Relaxed point defects in ZnSnIn2N4 (Pmn21)

Each is one defect in a periodic cell, named by the atoms that it adds and removes. Nearby atoms may have rearranged, and its site needn't be the most stable one. Unless it was free, the lattice is the bulk crystal's, which may come from another functional.

Zn in place of one N atom (In16N31Sn8Zn9, charge +2, atomic moments summing to 0.7 μB), loosely relaxed in r2SCAN:
64
Lattice="6.915 5.9987 -5.5981 6.915 -5.9987 -5.5981 -6.915 5.9987 -5.5981" pbc="T T T"
N 6.936 4.973 -14.842
In 5.191 3.945 -14.116
In 8.655 3.986 -14.035
Zn 5.6 6.137 -12.253
N 10.369 0.896 -11.957
N 3.468 1.002 -11.96
N 6.928 0.992 -11.945
N 8.675 4.002 -11.85
N 1.683 4.073 -11.854
N 5.194 4.151 -11.855
N 3.665 6.915 -11.917
N 1.772 10.044 -11.816
In 1.722 2.005 -11.25
In 8.69 1.927 -11.186
In 5.197 1.978 -11.202
In 1.789 7.981 -11.221
Sn 3.352 4.985 -11.117
Zn 7.052 4.585 -10.961
N 6.911 -0.921 -9.165
N 3.452 -0.92 -9.119
N 10.379 -0.947 -9.119
N -1.742 1.973 -9.132
N 1.743 1.958 -9.072
N 3.437 5.039 -9.082
N 6.911 5.019 -9.07
N 0.006 5.052 -9.145
N -1.729 7.893 -9.052
N 1.752 7.92 -9.063
N 5.189 1.946 -9.038
N 8.666 1.94 -9.013
Sn 0.013 0.953 -8.631
Zn 10.398 0.995 -8.458
In 8.628 -1.97 -8.431
Zn 3.443 1 -8.405
Sn 6.927 0.986 -8.399
In -1.73 4.015 -8.44
In 1.693 4.002 -8.364
In 5.157 3.989 -8.359
In 8.687 3.996 -8.358
Sn 0.018 6.967 -8.419
Zn 3.434 6.974 -8.386
In 5.191 -1.888 -8.333
N 6.916 -5.085 -6.31
N 3.352 0.964 -6.35
N 6.946 0.953 -6.326
N -1.733 4.175 -6.266
N 5.171 -1.892 -6.194
N 1.694 4.05 -6.208
N 5.171 4.016 -6.213
In 5.161 -3.996 -5.695
Zn 6.918 4.958 -5.672
Sn 3.435 -0.952 -5.58
Zn 6.895 -0.966 -5.581
In 5.158 1.945 -5.623
In 1.614 1.989 -5.571
Sn 3.452 4.993 -5.594
Sn -3.468 5.092 -5.588
Zn 0.009 5.08 -5.613
In -1.645 2.292 -5.36
N 3.444 -0.927 -3.521
N 1.722 1.939 -3.405
N -1.746 1.992 -3.264
Sn 0.004 0.967 -2.773
Zn 3.456 0.987 -2.812

Zn in place of one Sn atom (In16N32Sn7Zn9, charge -2), loosely relaxed in r2SCAN:
64
Lattice="6.915 5.9987 -5.5981 6.915 -5.9987 -5.5981 -6.915 5.9987 -5.5981" pbc="T T T"
N 6.914 5.101 -14.763
In 5.238 4.088 -14.006
In 8.59 4.088 -14.006
Zn 3.497 7.003 -14.006
N 3.442 0.943 -11.945
N 6.914 0.943 -11.917
N 10.387 0.943 -11.945
N 3.436 6.939 -11.941
N 1.723 4.038 -11.83
N 5.174 4.052 -11.821
N 8.656 4.051 -11.821
N 1.735 10.053 -11.838
In 5.169 1.987 -11.206
In 8.659 1.986 -11.207
Sn 3.445 5.022 -11.194
Zn 6.914 5.052 -11.221
In 1.735 7.995 -11.179
Zn 0 11.031 -11.163
In 1.703 1.96 -11.121
N 6.914 -0.95 -9.138
N 3.469 -0.944 -9.125
N 10.359 -0.944 -9.125
N 6.914 5.044 -9.146
N -0.001 5.069 -9.146
N 3.447 5.069 -9.121
N -1.729 1.93 -8.995
N 1.726 1.93 -8.995
N 5.192 1.938 -9.03
N 8.636 1.938 -9.03
N -1.731 7.965 -9.006
N 1.729 7.965 -9.006
In 5.181 -2.008 -8.403
In 8.647 -2.008 -8.404
Zn -0.003 0.976 -8.389
Zn 3.413 1.004 -8.408
Sn 6.914 0.97 -8.392
In -1.712 3.964 -8.416
In 1.711 3.964 -8.416
In 5.18 4.013 -8.41
In 8.647 4.013 -8.411
Sn -0.001 6.981 -8.395
Zn 3.462 6.998 -8.401
N 6.914 -5.057 -6.357
N -0.001 0.915 -6.35
N 3.478 0.94 -6.343
N 6.914 0.948 -6.316
N 5.191 -1.96 -6.232
N -1.728 4.059 -6.231
N 1.727 4.058 -6.231
N 5.179 4.054 -6.239
In -1.692 1.955 -5.668
In 1.69 1.955 -5.669
Sn 3.47 -0.977 -5.595
Zn 6.914 -0.995 -5.601
In 5.178 1.996 -5.581
Sn -3.452 5.022 -5.598
Zn -0.001 5.002 -5.601
Sn 3.45 5.022 -5.598
In 5.21 -4.039 -5.523
N 3.466 -0.93 -3.522
N -1.733 1.939 -3.462
N 1.73 1.939 -3.463
Sn -0.001 0.978 -2.823
Zn 3.45 1 -2.802

Zn in place of one Sn atom (In16N32Sn7Zn9, charge -1, atomic moments summing to 0.8 μB), loosely relaxed in r2SCAN:
64
Lattice="6.915 5.9987 -5.5981 6.915 -5.9987 -5.5981 -6.915 5.9987 -5.5981" pbc="T T T"
N 6.915 5.117 -14.771
In 5.222 4.093 -14.004
In 8.606 4.091 -14.004
Zn 3.482 7.001 -14.005
N 3.452 0.945 -11.948
N 6.914 0.94 -11.917
N 10.377 0.943 -11.949
N 3.433 6.938 -11.943
N 1.722 4.03 -11.822
N 5.179 4.062 -11.824
N 8.651 4.061 -11.824
N 1.732 10.061 -11.832
In 5.176 1.99 -11.204
In 8.653 1.99 -11.205
Sn 3.442 5.022 -11.195
Zn 6.915 5.054 -11.225
In 1.731 7.997 -11.19
Zn 0 11.041 -11.175
In 1.709 1.952 -11.134
N 6.913 5.053 -9.154
N 6.914 -0.953 -9.135
N 3.472 -0.94 -9.125
N 10.356 -0.94 -9.124
N -0.002 5.056 -9.146
N 3.434 5.06 -9.117
N -1.728 1.909 -8.997
N 1.726 1.908 -8.997
N 5.192 1.946 -9.029
N 8.635 1.946 -9.03
N -1.722 7.974 -9.011
N 1.719 7.973 -9.012
In 5.184 -2.009 -8.4
In 8.644 -2.008 -8.399
Zn -0.003 0.986 -8.38
Zn 3.43 1.001 -8.406
Sn 6.914 0.971 -8.394
In -1.71 3.959 -8.405
In 1.705 3.959 -8.404
In 5.184 4.019 -8.407
In 8.644 4.019 -8.408
Sn -0.001 6.974 -8.391
Zn 3.453 6.998 -8.402
N 6.914 -5.056 -6.357
N -0.001 0.928 -6.362
N 3.481 0.939 -6.344
N 6.915 0.942 -6.315
N 5.192 -1.969 -6.224
N -1.724 4.053 -6.23
N 1.722 4.052 -6.229
N 5.183 4.062 -6.233
In -1.703 1.953 -5.659
In 1.702 1.952 -5.659
Sn 3.473 -0.977 -5.597
Zn 6.914 -0.998 -5.603
In 5.182 1.998 -5.591
Sn -3.448 5.023 -5.6
Zn -0.001 5.001 -5.596
Sn 3.447 5.023 -5.6
In 5.204 -4.047 -5.535
N 3.478 -0.937 -3.519
N -1.74 1.934 -3.459
N 1.737 1.935 -3.459
Sn -0.001 0.983 -2.822
Zn 3.459 1.001 -2.804

Zn in place of one In atom (In15N32Sn8Zn9, charge -1), loosely relaxed in r2SCAN:
64
Lattice="6.915 5.9987 -5.5981 6.915 -5.9987 -5.5981 -6.915 5.9987 -5.5981" pbc="T T T"
N 6.91 5.053 -14.745
In 5.188 4.02 -13.993
In 8.636 4.017 -13.997
Zn 3.464 6.978 -13.995
N 6.9 0.948 -11.911
N 3.374 0.993 -11.917
N 10.383 0.953 -11.934
N 3.453 6.925 -11.94
N 1.725 3.967 -11.78
N 5.188 4.058 -11.82
N 8.641 4.063 -11.82
N 1.722 10.046 -11.825
Zn 1.732 1.982 -11.189
In 5.128 1.981 -11.204
In 8.645 1.989 -11.199
Zn 0.024 4.978 -11.201
Sn 3.428 4.99 -11.198
Zn 6.906 5.032 -11.196
In 1.735 7.981 -11.196
Zn 0.013 11.055 -11.203
N 6.928 -0.954 -9.141
N 10.358 -0.952 -9.12
N 3.454 -0.943 -9.123
N 1.737 1.935 -9.118
N -0.007 5.055 -9.141
N 3.459 5.061 -9.122
N 6.92 5.072 -9.139
N -1.731 1.944 -9.028
N 5.193 1.946 -9.023
N 8.644 1.941 -9.025
N -1.73 7.942 -9.022
N 1.729 7.939 -9.018
In 1.727 3.974 -8.451
In 5.186 -1.987 -8.409
Sn 0.031 0.992 -8.438
Zn 3.432 1.003 -8.428
Sn 6.914 0.967 -8.396
In -1.731 4.011 -8.391
In 5.194 4.021 -8.402
In 8.638 4.014 -8.4
Zn -3.475 7.001 -8.36
Sn -0.002 6.967 -8.387
Zn 3.47 6.983 -8.394
In 8.641 -2.015 -8.342
N -0.001 0.951 -6.352
N 3.457 0.952 -6.358
N 6.994 -5.01 -6.285
N 6.917 0.931 -6.32
N 1.724 4.06 -6.259
N 5.179 -1.937 -6.234
N -1.755 4.062 -6.216
N 5.187 4.065 -6.224
In 5.231 -4.012 -5.607
Sn 3.459 -0.963 -5.595
In -1.734 1.977 -5.601
In 1.723 1.994 -5.611
In 5.185 1.988 -5.601
Zn -0.006 5.005 -5.602
Sn 3.445 5.026 -5.598
Sn -3.49 5.074 -5.602
N 3.456 -0.932 -3.52
N 1.732 1.945 -3.457
N -1.711 1.937 -3.423
Sn 0.03 0.987 -2.747

Sn in place of one N atom (In16N31Sn9Zn8, charge +1), loosely relaxed in r2SCAN:
64
Lattice="6.915 5.9987 -5.5981 6.915 -5.9987 -5.5981 -6.915 5.9987 -5.5981" pbc="T T T"
N 6.788 4.945 -14.741
In 8.585 4.046 -14.007
In 5.102 3.942 -13.936
N 6.912 0.957 -11.928
N 10.382 0.968 -11.933
N 1.692 4.085 -11.941
N 3.407 6.946 -11.946
In 1.773 1.933 -11.755
N 5.123 4.019 -11.779
N 8.618 4.054 -11.847
N 1.716 10.066 -11.794
In 5.163 1.954 -11.185
In 8.644 1.992 -11.215
Zn 6.873 4.943 -11.182
Zn 0.01 5.008 -11.199
Sn 3.399 5.028 -11.196
In 1.721 8.002 -11.157
N 6.9 4.981 -9.158
N 3.45 -0.93 -9.13
N 6.861 -0.903 -9.136
N 10.373 -0.915 -9.072
Sn 2.059 1.976 -9.119
N 0.006 5.097 -9.136
N 3.511 5.219 -9.13
N -1.766 7.933 -9.07
N -1.803 1.942 -9.026
N 5.302 1.934 -9.012
N 8.684 1.968 -9.047
N 1.704 7.973 -8.998
In 8.606 -1.964 -8.537
In 5.215 -2.017 -8.373
Sn 7.034 0.983 -8.36
Zn 10.343 1.003 -8.375
In -1.703 4.004 -8.394
In 5.141 4.016 -8.407
In 8.632 4.014 -8.369
Sn -0.048 7.032 -8.395
Zn 3.457 7.092 -8.373
Sn -0.211 0.832 -8.3
Zn 4.033 0.696 -8.181
In 1.779 4.432 -8.148
N -3.337 6.863 -6.53
N 3.466 0.914 -6.312
N 6.917 0.948 -6.302
N 5.187 -1.939 -6.216
N -0.088 0.884 -6.212
N -1.729 4.047 -6.225
N 5.162 4.062 -6.248
N 1.72 4.144 -6.027
In 1.682 1.996 -5.662
In 5.219 -4.016 -5.601
Sn 3.43 -1.032 -5.579
In -1.803 1.995 -5.601
In 5.201 2.026 -5.604
Sn -3.454 5.031 -5.631
Zn 6.888 5.019 -5.6
Zn -0.068 5.058 -5.566
Sn 3.513 5.078 -5.524
N 3.457 -1.003 -3.535
N -1.766 1.986 -3.451
N 1.696 1.912 -3.441
Sn -0.081 0.918 -2.921
Zn 3.481 0.922 -2.944
N -0.056 0.892 -0.853

Sn in place of one N atom (In16N31Sn9Zn8, charge +3), relaxed in r2SCAN:
64
Lattice="6.915 5.9987 -5.5981 6.915 -5.9987 -5.5981 -6.915 5.9987 -5.5981" pbc="T T T"
N 6.913 5.06 -14.731
In 5.2 4.054 -13.961
In 8.626 4.054 -13.961
N 6.913 0.936 -11.949
N 3.453 0.963 -11.934
N 10.374 0.963 -11.934
N 3.42 6.958 -11.902
N 5.146 4.107 -11.795
N 8.68 4.107 -11.794
N 1.743 10.099 -11.821
N 1.596 4.111 -11.7
In 5.174 2.024 -11.269
In 8.652 2.025 -11.269
In 1.74 1.938 -11.156
Zn 6.913 5.022 -11.177
In 1.726 8.049 -11.165
Zn -0.001 11.005 -11.168
Sn 3.426 5.055 -11.148
Sn -0.003 4.477 -10.009
N 3.465 -0.933 -9.073
N 10.361 -0.932 -9.071
N 5.107 2.032 -9.1
N 8.718 2.032 -9.1
N 3.382 5.064 -9.07
N 6.913 5.081 -9.138
N 6.913 -0.869 -8.958
N -1.795 1.809 -8.987
N 1.79 1.808 -8.986
N -1.747 8.011 -8.996
N 1.743 8.012 -8.997
Sn 6.913 1.227 -8.588
In 5.137 -2.05 -8.497
In 8.689 -2.051 -8.497
Sn -0.001 6.976 -8.477
Sn -0.003 0.947 -8.352
In 5.196 4.072 -8.385
In 8.629 4.072 -8.386
Zn -3.402 6.996 -8.366
Zn 3.399 6.997 -8.366
Zn 3.535 0.94 -8.346
Zn 10.29 0.94 -8.347
In -2.019 3.732 -8.147
In 2.016 3.731 -8.147
Zn 6.914 -0.734 -6.801
N 6.913 1.187 -6.5
N 6.914 -5.055 -6.261
N -0.002 0.945 -6.288
N 3.491 0.959 -6.304
N 5.169 4.1 -6.222
N 5.316 -1.887 -6.101
N -1.738 4.033 -6.077
N 1.735 4.033 -6.076
In 5.172 -4.061 -5.559
In 5.185 2.05 -5.567
Zn -0.001 5.045 -5.586
Sn 3.486 -0.944 -5.549
In -1.736 1.908 -5.517
In 1.732 1.908 -5.518
Sn -3.485 5.073 -5.537
Sn 3.482 5.073 -5.536
N 3.528 -0.935 -3.471
N -1.738 1.894 -3.359
N 1.735 1.893 -3.359
Sn -0.002 0.962 -2.719

Sn in place of one N atom (In16N31Sn9Zn8, charge +5), loosely relaxed in r2SCAN:
64
Lattice="6.915 5.9987 -5.5981 6.915 -5.9987 -5.5981 -6.915 5.9987 -5.5981" pbc="T T T"
N 6.846 5.085 -14.809
In 8.538 4.003 -14.073
In 5.104 4.07 -13.994
N 3.452 0.947 -11.975
N 10.323 1.004 -12.008
N 3.406 6.962 -12.017
N 6.868 0.922 -11.945
N 8.459 4.043 -11.921
N 1.726 4.073 -11.887
N 5.131 4.091 -11.852
N 1.646 10.068 -11.82
In 1.711 2.003 -11.522
In 5.173 2.03 -11.303
In 8.588 1.993 -11.287
Zn 6.819 5.023 -11.228
Sn 3.434 5.069 -11.235
In 1.723 8.002 -11.227
Zn 0.193 4.91 -11.043
N 3.371 -0.884 -9.175
N 6.815 -0.904 -9.156
N 10.314 -0.887 -9.154
N 3.398 5.088 -9.171
N 6.875 5.077 -9.203
N -1.772 1.998 -9.086
N 5.117 1.986 -9.083
N 8.648 2.019 -9.111
N -0.046 5.046 -9.118
N 1.672 7.947 -9.077
N -1.768 7.987 -9.01
In 5.104 -2.062 -8.548
In 8.578 -1.928 -8.482
Sn 3.246 1.126 -8.548
Sn 6.953 1.053 -8.55
In 5.149 4.099 -8.453
Sn -0.179 0.93 -8.385
Zn 10.31 1.017 -8.447
In -1.805 4.045 -8.41
In 8.55 4.046 -8.371
Sn -0.044 7.001 -8.408
Zn 3.39 7.013 -8.439
In 1.713 4.176 -8.318
Zn 5.298 -0.062 -6.677
N 6.858 -5.011 -6.379
N 3.5 0.906 -6.398
N -0.004 0.967 -6.352
N 6.835 1.045 -6.416
N 4.992 -1.916 -6.291
N 5.13 4.201 -6.303
N -1.783 4.06 -6.245
N 1.691 4.068 -6.206
In 5.129 -4.004 -5.656
In -1.787 1.992 -5.667
Sn -3.516 5.016 -5.686
In 1.689 2.024 -5.571
Zn -0.082 5.019 -5.626
Sn 3.406 5.118 -5.616
Zn 6.871 5.082 -5.649
Sn 3.167 -1.076 -5.52
In 5.196 2.289 -5.5
N 3.37 -0.911 -3.507
N -1.808 1.913 -3.504
N 1.688 1.975 -3.431
Sn -0.06 0.988 -2.869
Zn 3.42 1.023 -2.855

Sn in place of one N atom (In16N31Sn9Zn8, charge -1), loosely relaxed in r2SCAN:
64
Lattice="6.915 5.9987 -5.5981 6.915 -5.9987 -5.5981 -6.915 5.9987 -5.5981" pbc="T T T"
N 6.821 4.956 -14.745
In 8.646 4.096 -14.01
Zn 3.433 7.002 -13.97
In 5.123 3.985 -13.936
N 1.724 4.153 -12.031
N 6.919 0.989 -11.916
N 10.406 0.985 -11.944
N 3.446 6.967 -11.936
N 5.142 4.03 -11.776
N 8.66 4.067 -11.84
N 1.752 10.07 -11.792
In 1.744 2.019 -11.641
In 8.667 2.004 -11.209
Zn 0.049 5.025 -11.203
Sn 3.411 5.041 -11.198
Zn 6.902 4.952 -11.181
Zn 0.011 11.023 -11.203
In 5.152 1.961 -11.148
In 1.757 8.014 -11.14
N 6.903 -0.906 -9.156
N 6.919 4.96 -9.157
N -0.058 5.22 -9.164
N 3.568 -1.078 -9.136
N 10.407 -0.895 -9.118
Sn 2.04 2.003 -9.057
N 3.519 5.232 -9.134
N -1.778 7.985 -9.052
N -1.829 1.938 -9.026
N 5.359 1.926 -9
N 8.703 1.96 -9.047
N 1.721 8.002 -8.981
In 8.652 -1.976 -8.595
In 5.286 -2.042 -8.355
Sn 7.046 0.975 -8.36
In -1.665 4.002 -8.412
In 5.136 3.994 -8.425
In 8.65 3.995 -8.361
Sn -0.053 7.1 -8.379
Zn 3.489 7.1 -8.385
Sn -0.187 0.869 -8.33
Zn 3.904 0.714 -8.24
In 1.701 4.42 -8.249
N -3.367 6.892 -6.5
N 6.964 0.971 -6.299
N 5.197 4.067 -6.262
N 5.239 -1.966 -6.195
N -0.064 0.882 -6.23
N 3.558 0.879 -6.243
N -1.695 4.063 -6.25
N 1.745 4.151 -6.066
In 1.75 1.975 -5.747
In 5.26 -4.036 -5.587
Sn 3.489 -1.037 -5.552
In -1.755 2.014 -5.6
In 5.235 2.022 -5.598
Sn -3.419 5.042 -5.608
Zn -0.034 5.069 -5.584
Sn 3.529 5.079 -5.572
N 3.47 -1.011 -3.504
N 1.728 1.908 -3.505
N -1.703 1.959 -3.455
Sn -0.02 0.905 -2.935
Zn 3.482 0.933 -2.924
N -0.02 0.887 -0.873

Sn in place of one N atom (In16N31Sn9Zn8, charge +2, atomic moments summing to 0.7 μB), loosely relaxed in r2SCAN:
64
Lattice="6.915 5.9987 -5.5981 6.915 -5.9987 -5.5981 -6.915 5.9987 -5.5981" pbc="T T T"
N 6.822 5.002 -14.728
In 8.586 4.041 -14
Zn 3.442 7.007 -13.974
In 5.124 3.99 -13.94
In 1.776 1.958 -12
N 6.917 0.946 -11.922
N 10.383 0.962 -11.934
N 1.681 4.098 -11.936
N 3.41 6.931 -11.943
N 5.126 4.022 -11.781
N 8.611 4.048 -11.842
N 1.712 10.06 -11.789
In 5.179 1.961 -11.177
In 8.647 1.986 -11.208
Zn 6.875 4.945 -11.192
Sn 3.401 5.019 -11.196
In 1.723 7.991 -11.161
Zn -0.015 11.021 -11.181
Sn 2.148 1.943 -9.254
N 6.886 4.98 -9.164
N 3.435 -0.912 -9.123
N 6.842 -0.898 -9.149
N 10.377 -0.904 -9.094
N -0.025 5.104 -9.141
N 3.476 5.161 -9.117
N -1.758 7.964 -9.051
N -1.781 1.946 -9.011
N 5.288 1.927 -8.998
N 8.687 1.969 -9.04
N 1.702 7.97 -9.002
In 8.602 -1.906 -8.553
In 5.203 -2.025 -8.377
Sn 7.032 0.987 -8.358
In -1.725 4.007 -8.389
In 5.147 4.004 -8.396
In 8.62 4.016 -8.363
Sn -0.048 7.042 -8.386
Zn 3.429 7.07 -8.368
Sn -0.14 0.897 -8.3
In 1.719 4.441 -8.157
Zn 4.045 0.679 -8.122
N -3.328 6.856 -6.501
N 6.859 -5.105 -6.431
N 3.464 0.921 -6.272
N 6.914 0.941 -6.3
N 5.175 -1.945 -6.221
N -0.056 0.899 -6.213
N -1.73 4.04 -6.221
N 5.18 4.063 -6.241
N 1.728 4.094 -6.06
In 5.213 -4.016 -5.583
Sn 3.421 -1.042 -5.573
Zn 6.9 -0.991 -5.603
In -1.799 1.983 -5.617
In 1.696 1.972 -5.59
In 5.213 2.029 -5.588
Sn -3.457 5.012 -5.623
Zn -0.072 5.05 -5.575
Sn 3.519 5.068 -5.545
N 3.442 -1 -3.53
N -1.806 1.97 -3.461
N 1.679 1.924 -3.347
Sn -0.132 0.904 -2.916
Zn 3.521 0.909 -2.943

Sn in place of one N atom (In16N31Sn9Zn8, charge +4, atomic moments summing to 0.7 μB), loosely relaxed in r2SCAN:
64
Lattice="6.915 5.9987 -5.5981 6.915 -5.9987 -5.5981 -6.915 5.9987 -5.5981" pbc="T T T"
N 6.851 5.146 -14.806
In 8.526 4.048 -14.069
In 5.136 4.128 -13.996
N 10.302 0.986 -12.019
N 3.396 6.948 -12.007
N 6.858 0.924 -11.939
N 3.403 0.979 -11.945
N 1.73 4.043 -11.882
N 8.464 4.049 -11.912
N 5.131 4.097 -11.852
N 1.647 10.075 -11.818
In 1.644 1.988 -11.369
In 5.156 2.036 -11.307
In 8.583 1.996 -11.281
Zn 6.818 5.054 -11.255
Sn 3.43 5.054 -11.225
In 1.733 8.014 -11.213
Zn 0.243 4.913 -11.015
N 3.387 -0.867 -9.164
N 10.302 -0.903 -9.162
N 3.372 5.056 -9.161
N 6.868 5.07 -9.216
N 6.824 -0.924 -9.146
N -1.856 1.999 -9.091
N 5.205 1.983 -9.092
N 8.662 2.018 -9.108
N -0.055 5.061 -9.112
N 1.669 7.972 -9.063
N -1.767 8.013 -8.979
In 5.096 -2.082 -8.563
In 8.585 -1.964 -8.472
Sn 6.989 1.035 -8.542
Sn -0.07 1.097 -8.517
Sn 3.319 1.167 -8.524
In 5.147 4.088 -8.455
Zn 10.315 1.004 -8.444
In -1.816 4.037 -8.419
In 8.545 4.043 -8.373
In 1.682 4.073 -8.351
Sn -0.044 7.009 -8.402
Zn 3.381 6.998 -8.449
Zn 5.347 -0.104 -6.643
N 6.829 -5.018 -6.407
N 3.549 0.884 -6.363
N -0.003 0.969 -6.432
N 6.852 1.043 -6.403
N 4.968 -1.94 -6.305
N 5.123 4.182 -6.301
N -1.795 4.069 -6.248
N 1.679 4.055 -6.227
In -1.769 1.979 -5.711
Sn -3.521 5.041 -5.677
In 5.104 -4.016 -5.65
In 1.677 2.003 -5.608
Zn -0.081 5.013 -5.628
Sn 3.388 5.098 -5.626
Zn 6.859 5.084 -5.641
Sn 3.175 -1.072 -5.506
In 5.196 2.274 -5.476
N 3.362 -0.898 -3.49
N -1.816 1.898 -3.538
N 1.68 1.96 -3.465
Sn -0.066 0.983 -2.884
Zn 3.402 1.043 -2.83

Sn in place of one Zn atom (In16N32Sn9Zn7, charge +2), loosely relaxed in r2SCAN:
64
Lattice="6.915 5.9987 -5.5981 6.915 -5.9987 -5.5981 -6.915 5.9987 -5.5981" pbc="T T T"
N 6.916 5.056 -14.754
In 5.197 4.021 -14.005
In 8.636 4.021 -14.005
N 3.467 0.947 -11.953
N 10.367 0.947 -11.953
N 3.451 6.942 -11.95
N 6.917 0.927 -11.904
N 5.185 4.044 -11.834
N 8.65 4.044 -11.834
N 1.733 4.05 -11.835
N 1.728 10.065 -11.834
In 1.743 1.928 -11.187
In 5.182 1.985 -11.193
In 8.652 1.984 -11.193
Sn 3.509 5.044 -11.181
Zn 6.918 5.005 -11.204
In 1.773 8.029 -11.188
N 6.916 5.058 -9.16
N 3.453 -0.933 -9.123
N 6.916 -0.95 -9.107
N 10.38 -0.933 -9.123
N 0.001 5.056 -9.136
N 3.448 5.058 -9.121
N -1.724 1.944 -9.028
N 1.727 1.945 -9.027
N 5.183 1.951 -9.018
N 8.65 1.95 -9.018
N -1.724 7.939 -9.028
N 1.727 7.939 -9.028
In 5.168 -2.006 -8.467
In 8.664 -2.006 -8.466
Sn 0.001 0.965 -8.392
Zn 3.461 0.989 -8.401
Sn 6.917 0.991 -8.449
Zn 10.374 0.988 -8.401
In -1.763 3.983 -8.358
In 1.766 3.984 -8.359
In 5.199 4.025 -8.403
In 8.634 4.025 -8.404
Zn -3.45 6.987 -8.4
Sn 0.002 7.016 -8.362
Zn 3.454 6.988 -8.4
N 3.468 0.944 -6.352
N 6.917 -5.054 -6.33
N 0.002 0.929 -6.325
N 6.917 0.952 -6.326
N 5.186 -1.948 -6.237
N -1.723 4.054 -6.209
N 1.728 4.054 -6.209
N 5.191 4.067 -6.235
In 5.176 -4.071 -5.589
Sn 3.411 -0.954 -5.583
Sn 6.916 -0.989 -5.613
In -1.721 1.974 -5.604
In 1.725 1.975 -5.604
In 5.146 2.03 -5.59
Sn -3.457 5.032 -5.598
Zn 0.002 5.002 -5.585
Sn 3.461 5.032 -5.598
Zn 6.917 5.013 -5.602
N 3.47 -0.94 -3.522
N -1.734 1.93 -3.431
N 1.737 1.93 -3.431
Sn 0.002 0.97 -2.804

Sn in place of one In atom (In15N32Sn9Zn8, charge +1), relaxed in r2SCAN:
64
Lattice="6.915 5.9987 -5.5981 6.915 -5.9987 -5.5981 -6.915 5.9987 -5.5981" pbc="T T T"
N 6.916 5.055 -14.745
In 5.189 4.01 -14.003
In 8.637 4.01 -13.986
N 6.907 0.932 -11.923
N 10.38 0.94 -11.948
N 3.406 0.978 -11.908
N 3.448 6.931 -11.945
N 1.741 3.988 -11.807
N 5.192 4.057 -11.829
N 8.644 4.056 -11.816
N 1.724 10.056 -11.832
Sn 1.729 1.987 -11.202
In 5.203 1.998 -11.192
In 8.646 1.982 -11.202
Sn 3.478 5.025 -11.183
Zn 6.922 5.018 -11.199
In 1.726 7.983 -11.197
Zn 0.007 10.992 -11.188
N 3.45 -0.936 -9.118
N 6.913 -0.946 -9.142
N 10.369 -0.94 -9.117
N 1.716 1.944 -9.105
N 0.001 5.048 -9.147
N 3.459 5.055 -9.118
N 6.913 5.062 -9.14
N -1.735 1.947 -9.023
N 5.187 1.946 -9.026
N 8.64 1.944 -9.03
N -1.732 7.938 -9.022
N 1.726 7.943 -9.024
In 5.184 -1.982 -8.399
In 8.637 -1.981 -8.417
Sn -0.02 0.965 -8.399
Zn 3.468 0.986 -8.404
Sn 6.916 0.973 -8.394
Zn 10.361 0.99 -8.4
In -1.731 4.019 -8.401
In 1.726 4.028 -8.395
In 5.193 4.014 -8.393
In 8.642 4.012 -8.409
Sn 0 6.969 -8.399
Zn 3.453 6.989 -8.402
N 3.453 0.954 -6.359
N 6.964 -5.01 -6.306
N 6.919 0.923 -6.321
N 0.006 0.954 -6.333
N 5.179 -1.943 -6.228
N 1.731 4.049 -6.231
N -1.741 4.068 -6.227
N 5.197 4.063 -6.221
In 5.164 -4.001 -5.592
Sn 3.454 -0.963 -5.594
Zn 6.895 -0.992 -5.593
In -1.738 1.988 -5.605
In 1.736 1.987 -5.59
In 5.187 1.983 -5.602
Sn -3.471 5.013 -5.585
Zn -0.001 5.007 -5.598
Sn 3.461 5.024 -5.594
N 3.456 -0.926 -3.518
N -1.729 1.944 -3.425
N 1.73 1.947 -3.418
Sn 0.001 0.979 -2.813
Zn 3.457 0.997 -2.812

In in place of one N atom (In17N31Sn8Zn8, charge +2), loosely relaxed in r2SCAN:
64
Lattice="6.915 5.9987 -5.5981 6.915 -5.9987 -5.5981 -6.915 5.9987 -5.5981" pbc="T T T"
N 6.913 5.061 -14.731
In 5.194 4.073 -13.954
In 8.633 4.072 -13.954
N 6.913 0.947 -11.929
N 3.447 0.965 -11.933
N 10.38 0.965 -11.933
N 3.415 6.955 -11.899
N 1.64 4.089 -11.764
N 5.151 4.112 -11.785
N 8.676 4.112 -11.785
N 1.738 10.092 -11.821
In 5.172 2.026 -11.264
In 8.655 2.026 -11.264
In 1.733 1.96 -11.152
Zn 6.913 5.025 -11.168
In 1.719 8.041 -11.153
Zn -0.002 11.009 -11.17
Sn 3.417 5.048 -11.148
In -0.005 4.569 -9.971
N 3.47 -0.927 -9.084
N 10.356 -0.926 -9.083
N 5.116 2.023 -9.093
N 8.709 2.024 -9.094
N 3.37 5.054 -9.067
N 6.912 5.067 -9.126
N 6.913 -0.887 -8.953
N -1.803 1.797 -8.987
N 1.798 1.798 -8.986
N -1.761 8.038 -8.982
N 1.757 8.038 -8.984
Sn 6.912 1.199 -8.575
In 5.123 -2.061 -8.485
In 8.703 -2.063 -8.486
Sn -0.002 6.99 -8.469
Sn -0.002 0.954 -8.364
In 5.179 4.063 -8.385
In 8.645 4.063 -8.386
Zn -3.405 6.994 -8.368
Zn 3.401 6.994 -8.369
Zn 3.534 0.946 -8.345
Zn 10.291 0.945 -8.347
In -1.922 3.76 -8.17
In 1.916 3.762 -8.172
Zn 6.916 -0.793 -6.774
N 6.913 1.149 -6.486
N 6.913 -5.052 -6.266
N -0.002 0.946 -6.296
N 3.497 0.956 -6.301
N 5.274 -1.909 -6.164
N 5.174 4.093 -6.222
N -1.739 4.036 -6.075
N 1.736 4.036 -6.076
In 5.179 -4.039 -5.555
In 5.193 2.042 -5.554
Zn -0.001 5.047 -5.57
Sn 3.494 -0.951 -5.549
In -1.74 1.913 -5.531
In 1.736 1.912 -5.533
Sn -3.485 5.07 -5.546
Sn 3.482 5.07 -5.545
N 3.54 -0.945 -3.467
N -1.736 1.883 -3.375
N 1.732 1.882 -3.376
Sn -0.002 0.956 -2.725
